Relaxed structures from a DFT study of Si2H6 adsorbed on TiN(111), with a full layer of NH in the places of the next N

They can include metastable forms and reference structures, such as a clean host or a free molecule. Learned potentials proposed many of the starting structures, and made any amorphous part.

A slab (18 H, 48 N, 12 O, 2 Si and 48 Ti atoms), relaxed in r2SCAN+rVV10 with the first 48 atoms held:
128
Lattice="10.3475 0 0 -5.1737 8.9612 0 0 0 31" pbc="T T F"
O 1.725 0 5
O 6.898 0 5
O -0.862 1.494 5
O 4.311 1.494 5
O 1.725 2.987 5
O 6.898 2.987 5
O -0.862 4.481 5
O 4.311 4.481 5
O -3.449 5.974 5
O 1.725 5.974 5
O -0.862 7.468 5
O 4.311 7.468 5
Ti 3.449 0 5.95
Ti 8.623 0 5.95
Ti 0.862 1.494 5.95
Ti 6.036 1.494 5.95
Ti -1.725 2.987 5.95
Ti 3.449 2.987 5.95
Ti 0.862 4.481 5.95
Ti 6.036 4.481 5.95
Ti -1.725 5.974 5.95
Ti 3.449 5.974 5.95
Ti -4.311 7.468 5.95
Ti 0.862 7.468 5.95
N 0 0 7.17
N 5.174 0 7.17
N 2.587 1.494 7.17
N 7.761 1.494 7.17
N 0 2.987 7.17
N 5.174 2.987 7.17
N -2.587 4.481 7.17
N 2.587 4.481 7.17
N 0 5.974 7.17
N 5.174 5.974 7.17
N -2.587 7.468 7.17
N 2.587 7.468 7.17
Ti 1.725 0 8.389
Ti 6.898 0 8.389
Ti -0.862 1.494 8.389
Ti 4.311 1.494 8.389
Ti 1.725 2.987 8.389
Ti 6.898 2.987 8.389
Ti -0.862 4.481 8.389
Ti 4.311 4.481 8.389
Ti -3.449 5.974 8.389
Ti 1.725 5.974 8.389
Ti -0.862 7.468 8.389
Ti 4.311 7.468 8.389
N 3.449 0 9.61
N 8.623 0 9.611
N 0.863 1.494 9.61
N 6.036 1.494 9.61
N -1.724 2.988 9.61
N 3.449 2.988 9.611
N 0.863 4.481 9.611
N 6.036 4.481 9.611
N -1.725 5.975 9.61
N 3.45 5.974 9.611
N -4.312 7.468 9.611
N 0.863 7.468 9.611
Ti 0.001 0.001 10.836
Ti 5.174 0.002 10.832
Ti 2.586 1.494 10.835
Ti 7.761 1.495 10.832
Ti 0 2.987 10.834
Ti 5.174 2.988 10.835
Ti -2.585 4.482 10.834
Ti 2.588 4.482 10.838
Ti 0 5.975 10.834
Ti 5.173 5.975 10.838
Ti -2.585 7.469 10.834
Ti 2.588 7.468 10.836
N 6.899 0.001 12.048
N 6.9 2.987 12.05
N 1.725 0.001 12.052
N -0.862 1.494 12.051
N 4.311 1.493 12.05
N 1.725 2.987 12.051
N -0.863 4.481 12.051
N 4.311 4.482 12.056
N -3.448 5.974 12.051
N 1.726 5.975 12.053
N -0.863 7.468 12.051
N 4.311 7.467 12.054
Ti 3.452 0.005 13.284
Ti 8.628 0.004 13.282
Ti 0.867 1.501 13.286
Ti 6.041 1.493 13.28
Ti -1.723 2.99 13.284
Ti 3.454 2.991 13.286
Ti 0.861 4.486 13.28
Ti 6.038 4.482 13.283
Ti -1.726 5.978 13.286
Ti 3.452 5.978 13.3
Ti -4.309 7.475 13.283
Ti 0.861 7.469 13.28
N 5.178 2.984 14.348
N 0.001 0.002 14.355
N 5.176 0 14.355
N 2.588 1.496 14.358
N 7.761 1.493 14.356
N 0.001 2.989 14.357
N -2.588 4.481 14.358
N 2.585 4.482 14.358
N 0 5.976 14.355
N 5.177 5.974 14.357
N -2.587 7.469 14.357
N 2.585 7.472 14.351
H 2.585 1.481 15.373
H 7.755 1.485 15.37
H 5.193 2.946 15.361
H -0.01 2.981 15.371
H 2.531 4.437 15.37
H 7.753 4.467 15.372
H -0.005 5.968 15.369
H 5.223 5.985 15.37
H -2.59 7.462 15.372
H 2.553 7.499 15.363
H -0.004 8.951 15.37
H 5.168 8.959 15.37
H 3.604 3.176 17.055
H 4.099 7.229 17.067
H 5.749 4.236 17.373
H 1.947 6.178 17.357
Si 4.358 4.146 17.891
Si 3.333 6.258 17.891
H 4.411 3.62 19.28
H 3.267 6.778 19.282

A slab (18 H, 48 N, 12 O, 2 Si and 48 Ti atoms), relaxed in r2SCAN+rVV10 with the first 48 atoms held:
128
Lattice="10.3475 0 0 -5.1737 8.9612 0 0 0 31" pbc="T T F"
O 1.725 0 5
O 6.898 0 5
O -0.862 1.494 5
O 4.311 1.494 5
O 1.725 2.987 5
O 6.898 2.987 5
O -0.862 4.481 5
O 4.311 4.481 5
O -3.449 5.974 5
O 1.725 5.974 5
O -0.862 7.468 5
O 4.311 7.468 5
Ti 3.449 0 5.95
Ti 8.623 0 5.95
Ti 0.862 1.494 5.95
Ti 6.036 1.494 5.95
Ti -1.725 2.987 5.95
Ti 3.449 2.987 5.95
Ti 0.862 4.481 5.95
Ti 6.036 4.481 5.95
Ti -1.725 5.974 5.95
Ti 3.449 5.974 5.95
Ti -4.311 7.468 5.95
Ti 0.862 7.468 5.95
N 0 0 7.17
N 5.174 0 7.17
N 2.587 1.494 7.17
N 7.761 1.494 7.17
N 0 2.987 7.17
N 5.174 2.987 7.17
N -2.587 4.481 7.17
N 2.587 4.481 7.17
N 0 5.974 7.17
N 5.174 5.974 7.17
N -2.587 7.468 7.17
N 2.587 7.468 7.17
Ti 1.725 0 8.389
Ti 6.898 0 8.389
Ti -0.862 1.494 8.389
Ti 4.311 1.494 8.389
Ti 1.725 2.987 8.389
Ti 6.898 2.987 8.389
Ti -0.862 4.481 8.389
Ti 4.311 4.481 8.389
Ti -3.449 5.974 8.389
Ti 1.725 5.974 8.389
Ti -0.862 7.468 8.389
Ti 4.311 7.468 8.389
N 3.449 0 9.611
N 8.623 0 9.611
N 0.862 1.493 9.611
N 6.036 1.494 9.61
N -1.725 2.987 9.61
N 3.45 2.987 9.61
N 0.863 4.481 9.61
N 6.036 4.481 9.611
N -1.725 5.974 9.611
N 3.449 5.974 9.611
N -4.312 7.468 9.611
N 0.862 7.468 9.61
Ti 0 0 10.838
Ti 5.175 0.001 10.833
Ti 2.588 1.495 10.835
Ti 7.761 1.495 10.835
Ti 0 2.989 10.834
Ti 5.174 2.987 10.834
Ti -2.586 4.481 10.835
Ti 2.587 4.48 10.834
Ti 0.001 5.975 10.833
Ti 5.174 5.976 10.838
Ti -2.587 7.468 10.836
Ti 2.587 7.469 10.836
N 1.724 5.974 12.05
N -0.862 7.468 12.049
N 1.724 -0.001 12.053
N 6.898 0.001 12.051
N -0.863 1.494 12.051
N 4.312 1.494 12.051
N 1.725 2.988 12.051
N 6.899 2.987 12.052
N -0.862 4.481 12.051
N 4.311 4.48 12.051
N -3.45 5.975 12.053
N 4.313 7.468 12.055
Ti 3.451 0.007 13.281
Ti 8.624 0.002 13.286
Ti 0.867 1.499 13.28
Ti 6.038 1.496 13.285
Ti -1.721 2.987 13.286
Ti 3.453 2.994 13.287
Ti 0.864 4.485 13.285
Ti 6.041 4.483 13.283
Ti -1.723 5.975 13.282
Ti 3.45 5.979 13.284
Ti -4.309 7.471 13.298
Ti 0.86 7.471 13.281
N 0.003 0.002 14.357
N 5.173 0 14.356
N 2.588 1.495 14.355
N 7.762 1.493 14.358
N 0.001 2.986 14.357
N 5.175 2.989 14.357
N -2.586 4.481 14.356
N 2.587 4.483 14.358
N 0 5.976 14.356
N 5.173 5.973 14.357
N -2.583 7.469 14.352
N 2.583 7.467 14.351
H -0.01 0.052 15.37
H 2.583 1.482 15.37
H 7.75 1.486 15.373
H -0.001 2.979 15.371
H 5.171 2.977 15.371
H 2.578 4.478 15.372
H 7.761 4.47 15.37
H 5.161 5.921 15.37
H -0.005 5.966 15.37
H -2.552 7.46 15.364
H 2.548 7.452 15.363
H -0.007 8.951 15.37
H 3.527 8.87 17.017
H -3.641 6.385 17.064
H -3.391 8.758 17.412
H 3.29 6.524 17.528
Si -4.054 7.528 17.919
Si 3.961 7.786 17.937
H -3.574 7.272 19.302
H 3.512 8.132 19.311

A slab (18 H, 48 N, 12 O, 2 Si and 48 Ti atoms), relaxed in r2SCAN+rVV10 with the first 48 atoms held:
128
Lattice="10.3475 0 0 -5.1737 8.9612 0 0 0 31" pbc="T T F"
O 1.725 0 5
O 6.898 0 5
O -0.862 1.494 5
O 4.311 1.494 5
O 1.725 2.987 5
O 6.898 2.987 5
O -0.862 4.481 5
O 4.311 4.481 5
O -3.449 5.974 5
O 1.725 5.974 5
O -0.862 7.468 5
O 4.311 7.468 5
Ti 3.449 0 5.95
Ti 8.623 0 5.95
Ti 0.862 1.494 5.95
Ti 6.036 1.494 5.95
Ti -1.725 2.987 5.95
Ti 3.449 2.987 5.95
Ti 0.862 4.481 5.95
Ti 6.036 4.481 5.95
Ti -1.725 5.974 5.95
Ti 3.449 5.974 5.95
Ti -4.311 7.468 5.95
Ti 0.862 7.468 5.95
N 0 0 7.17
N 5.174 0 7.17
N 2.587 1.494 7.17
N 7.761 1.494 7.17
N 0 2.987 7.17
N 5.174 2.987 7.17
N -2.587 4.481 7.17
N 2.587 4.481 7.17
N 0 5.974 7.17
N 5.174 5.974 7.17
N -2.587 7.468 7.17
N 2.587 7.468 7.17
Ti 1.725 0 8.389
Ti 6.898 0 8.389
Ti -0.862 1.494 8.389
Ti 4.311 1.494 8.389
Ti 1.725 2.987 8.389
Ti 6.898 2.987 8.389
Ti -0.862 4.481 8.389
Ti 4.311 4.481 8.389
Ti -3.449 5.974 8.389
Ti 1.725 5.974 8.389
Ti -0.862 7.468 8.389
Ti 4.311 7.468 8.389
N 3.45 0.001 9.611
N 8.623 0 9.61
N 0.863 1.494 9.61
N 6.036 1.494 9.611
N -1.725 2.987 9.61
N 3.45 2.987 9.611
N 0.863 4.481 9.611
N 6.036 4.481 9.611
N -1.724 5.974 9.61
N 3.449 5.974 9.611
N -4.311 7.468 9.61
N 0.862 7.468 9.61
Ti 0 0.001 10.833
Ti 5.174 0.001 10.835
Ti 2.588 1.494 10.836
Ti 7.762 1.494 10.834
Ti -0.001 2.988 10.834
Ti 5.174 2.988 10.837
Ti -2.585 4.481 10.834
Ti 2.587 4.482 10.836
Ti 0 5.975 10.834
Ti 5.175 5.975 10.835
Ti -2.587 7.468 10.834
Ti 2.587 7.469 10.834
N 1.725 0 12.05
N 6.899 0 12.051
N -0.863 1.494 12.051
N 4.311 1.494 12.053
N 1.725 2.987 12.051
N 6.899 2.987 12.05
N -0.863 4.481 12.051
N 4.311 4.48 12.053
N -3.448 5.975 12.05
N 1.725 5.975 12.051
N -0.862 7.468 12.051
N 4.311 7.469 12.05
Ti 3.453 0.005 13.286
Ti 8.625 0.003 13.284
Ti 0.862 1.498 13.28
Ti 6.039 1.495 13.281
Ti -1.725 2.991 13.285
Ti 3.452 2.991 13.292
Ti 0.862 4.483 13.282
Ti 6.038 4.487 13.284
Ti -1.723 5.979 13.284
Ti 3.452 5.977 13.285
Ti -4.308 7.475 13.281
Ti 0.866 7.468 13.283
N 0.001 0.001 14.355
N 5.175 0 14.354
N 2.585 1.494 14.354
N 7.759 1.494 14.356
N 0 2.988 14.355
N 5.176 2.99 14.353
N -2.587 4.482 14.356
N 2.586 4.48 14.356
N 0 5.975 14.355
N 5.176 5.978 14.35
N -2.586 7.47 14.356
N 2.588 7.467 14.357
H 2.558 1.469 15.367
H 7.758 1.48 15.371
H -0.007 2.977 15.37
H 5.21 2.951 15.365
H 2.564 4.482 15.37
H 7.755 4.476 15.371
H -0.006 5.964 15.37
H 5.18 5.986 15.364
H -2.592 7.459 15.37
H 2.586 7.455 15.371
H 0.005 8.936 15.368
H 5.169 8.953 15.369
H 4.215 1.533 16.888
H 3.721 5.289 17.161
H 6.039 4.621 17.262
Si 4.72 4.514 17.941
Si 4.078 2.275 18.167
H 2.663 2.194 18.615
H 4.935 1.617 19.187
H 4.834 5.125 19.291

The free adsorbate (6 H and 2 Si atoms), relaxed in r2SCAN+rVV10:
8
pbc="F F F"
Si 0.589 -1.015 -0.011
H 0.854 -1.451 1.383
H -0.19 -2.079 -0.693
H 1.892 -0.868 -0.709
Si -0.59 1.015 0
H -1.9 0.873 -0.685
H 0.184 2.081 -0.685
H -0.839 1.445 1.399

A slab (18 H, 48 N, 12 O, 2 Si and 48 Ti atoms), relaxed in rev-vdW-DF2 with the first 48 atoms held:
128
Lattice="10.362 0 0 -5.181 8.9737 0 0 0 31.0434" pbc="T T F"
O 1.727 0 5.007
O 6.908 0 5.007
O -0.863 1.496 5.007
O 4.317 1.496 5.007
O 1.727 2.991 5.007
O 6.908 2.991 5.007
O -0.863 4.487 5.007
O 4.317 4.487 5.007
O -3.454 5.982 5.007
O 1.727 5.982 5.007
O -0.863 7.479 5.007
O 4.317 7.479 5.007
Ti 3.454 0 5.958
Ti 8.635 0 5.958
Ti 0.863 1.496 5.958
Ti 6.045 1.496 5.958
Ti -1.727 2.991 5.958
Ti 3.454 2.991 5.958
Ti 0.863 4.487 5.958
Ti 6.045 4.487 5.958
Ti -1.727 5.982 5.958
Ti 3.454 5.982 5.958
Ti -4.317 7.479 5.958
Ti 0.863 7.479 5.958
N 0 0 7.18
N 5.181 0 7.18
N 2.591 1.496 7.18
N 7.772 1.496 7.18
N 0 2.991 7.18
N 5.181 2.991 7.18
N -2.591 4.487 7.18
N 2.591 4.487 7.18
N 0 5.982 7.18
N 5.181 5.982 7.18
N -2.591 7.479 7.18
N 2.591 7.479 7.18
Ti 1.727 0 8.401
Ti 6.908 0 8.401
Ti -0.863 1.496 8.401
Ti 4.317 1.496 8.401
Ti 1.727 2.991 8.401
Ti 6.908 2.991 8.401
Ti -0.863 4.487 8.401
Ti 4.317 4.487 8.401
Ti -3.454 5.982 8.401
Ti 1.727 5.982 8.401
Ti -0.863 7.479 8.401
Ti 4.317 7.479 8.401
N 3.454 0 9.624
N 8.635 0 9.624
N 0.864 1.496 9.624
N 6.044 1.496 9.623
N -1.727 2.992 9.623
N 3.454 2.992 9.623
N 0.864 4.488 9.623
N 6.045 4.488 9.624
N -1.727 5.983 9.624
N 3.455 5.983 9.624
N -4.317 7.478 9.624
N 0.864 7.479 9.623
Ti 5.183 0.002 10.85
Ti 7.772 1.497 10.848
Ti 0.001 2.994 10.848
Ti 2.591 4.487 10.85
Ti 0.001 0.001 10.852
Ti 2.592 1.498 10.851
Ti 5.181 2.992 10.85
Ti -2.59 4.488 10.851
Ti 0.002 5.985 10.85
Ti 5.182 5.984 10.854
Ti -2.59 7.479 10.854
Ti 2.59 7.479 10.85
N 1.727 0 12.069
N 6.907 0.001 12.067
N -0.863 1.496 12.064
N 4.318 1.497 12.067
N 1.728 2.993 12.067
N 6.908 2.991 12.066
N -0.862 4.487 12.066
N 4.317 4.487 12.067
N -3.454 5.984 12.071
N 1.727 5.983 12.067
N -0.862 7.479 12.067
N 4.319 7.479 12.069
Ti 3.456 0.007 13.296
Ti 8.634 0.001 13.296
Ti 0.868 1.499 13.296
Ti 6.047 1.5 13.299
Ti -1.722 2.989 13.295
Ti 3.458 2.998 13.301
Ti 0.864 4.489 13.299
Ti 6.049 4.489 13.299
Ti -1.726 5.983 13.299
Ti 3.452 5.987 13.296
Ti -4.315 7.481 13.315
Ti 0.861 7.481 13.301
N -0.001 0.004 14.376
N 5.18 0.001 14.383
N 2.591 1.497 14.381
N 7.773 1.496 14.381
N 0 2.99 14.381
N 5.183 2.994 14.384
N -2.588 4.483 14.374
N 2.591 4.489 14.383
N -0.002 5.983 14.384
N 5.18 5.982 14.383
N -2.589 7.48 14.383
N 2.59 7.479 14.381
H 10.334 0.032 15.398
H 2.586 1.493 15.405
H 7.768 1.486 15.405
H -0.002 2.982 15.405
H 5.181 2.984 15.408
H 7.785 4.447 15.395
H 2.581 4.482 15.407
H 5.129 5.939 15.404
H -0.005 5.972 15.408
H -2.536 7.495 15.405
H 2.583 7.474 15.405
H -0.002 8.973 15.407
H 6.292 4.66 17.277
H -1.975 5.883 17.261
H 4.569 7.621 17.292
H -3.699 8.843 17.294
Si -3.285 5.731 17.964
Si -4.474 7.766 17.981
H -3.016 5.288 19.366
H -4.726 8.195 19.389

A slab (18 H, 48 N, 12 O, 2 Si and 48 Ti atoms), relaxed in vdW-DF2 with the first 48 atoms held:
128
Lattice="10.6041 0 0 -5.3021 9.1834 0 0 0 31.7688" pbc="T T F"
O 1.768 0 5.124
O 7.069 0 5.124
O -0.883 1.531 5.124
O 4.418 1.531 5.124
O 1.768 3.061 5.124
O 7.069 3.061 5.124
O -0.883 4.592 5.124
O 4.418 4.592 5.124
O -3.535 6.122 5.124
O 1.768 6.122 5.124
O -0.883 7.653 5.124
O 4.418 7.653 5.124
Ti 3.534 0 6.098
Ti 8.837 0 6.098
Ti 0.883 1.531 6.098
Ti 6.186 1.531 6.098
Ti -1.768 3.061 6.098
Ti 3.534 3.061 6.098
Ti 0.883 4.592 6.098
Ti 6.186 4.592 6.098
Ti -1.768 6.122 6.098
Ti 3.534 6.122 6.098
Ti -4.418 7.653 6.098
Ti 0.883 7.653 6.098
N 0 0 7.348
N 5.302 0 7.348
N 2.651 1.531 7.348
N 7.953 1.531 7.348
N 0 3.061 7.348
N 5.302 3.061 7.348
N -2.651 4.592 7.348
N 2.651 4.592 7.348
N 0 6.122 7.348
N 5.302 6.122 7.348
N -2.651 7.653 7.348
N 2.651 7.653 7.348
Ti 1.768 0 8.597
Ti 7.069 0 8.597
Ti -0.883 1.531 8.597
Ti 4.418 1.531 8.597
Ti 1.768 3.061 8.597
Ti 7.069 3.061 8.597
Ti -0.883 4.592 8.597
Ti 4.418 4.592 8.597
Ti -3.535 6.122 8.597
Ti 1.768 6.122 8.597
Ti -0.883 7.653 8.597
Ti 4.418 7.653 8.597
N 3.535 0 9.849
N 8.837 0 9.848
N 0.884 1.53 9.848
N 6.186 1.531 9.848
N -1.767 3.061 9.848
N 3.535 3.062 9.848
N 0.884 4.592 9.848
N 6.186 4.592 9.849
N -1.767 6.123 9.849
N 3.535 6.123 9.849
N -4.418 7.653 9.849
N 0.884 7.653 9.848
Ti 0.001 0.001 11.105
Ti 5.304 0.001 11.104
Ti 2.652 1.533 11.104
Ti 7.953 1.532 11.102
Ti 0 3.063 11.102
Ti 5.301 3.061 11.104
Ti -2.65 4.592 11.105
Ti 2.651 4.591 11.104
Ti 0.002 6.124 11.104
Ti 5.303 6.124 11.107
Ti -2.651 7.654 11.107
Ti 2.65 7.654 11.104
N 1.767 0 12.348
N 7.069 0 12.347
N -0.884 1.531 12.344
N 4.418 1.531 12.348
N 1.768 3.062 12.347
N 7.069 3.06 12.346
N -0.882 4.592 12.346
N 4.418 4.591 12.347
N 1.767 6.123 12.348
N -0.882 7.653 12.347
N 4.419 7.653 12.348
N -3.535 6.123 12.35
Ti 3.537 0.007 13.612
Ti 8.836 0.001 13.612
Ti 0.889 1.534 13.612
Ti 6.188 1.535 13.616
Ti -1.763 3.059 13.613
Ti 3.539 3.068 13.62
Ti 0.884 4.595 13.616
Ti 6.19 4.594 13.615
Ti -1.766 6.123 13.614
Ti 3.533 6.127 13.612
Ti -4.416 7.656 13.631
Ti 0.881 7.656 13.62
N -0.002 0.004 14.691
N 5.301 0 14.697
N 2.651 1.532 14.696
N 7.955 1.53 14.696
N 0 3.06 14.696
N 5.304 3.063 14.698
N -2.648 4.588 14.688
N 2.652 4.593 14.697
N -0.002 6.122 14.698
N 5.301 6.121 14.697
N -2.649 7.654 14.697
N 2.651 7.654 14.696
H 5.299 0.001 15.717
H 10.582 0.029 15.708
H 2.645 1.525 15.715
H 7.951 1.523 15.715
H -0.001 3.055 15.715
H 5.307 3.061 15.718
H 2.644 4.59 15.717
H 7.965 4.562 15.706
H -0.01 6.114 15.718
H 5.255 6.083 15.713
H -2.602 7.669 15.714
H 2.651 7.65 15.715
H 6.428 4.814 17.689
H -2.097 6.027 17.68
H 4.702 7.781 17.695
H -3.823 8.991 17.702
Si 7.205 5.875 18.376
Si 6.008 7.925 18.385
H -3.135 5.432 19.767
H 5.753 8.356 19.781
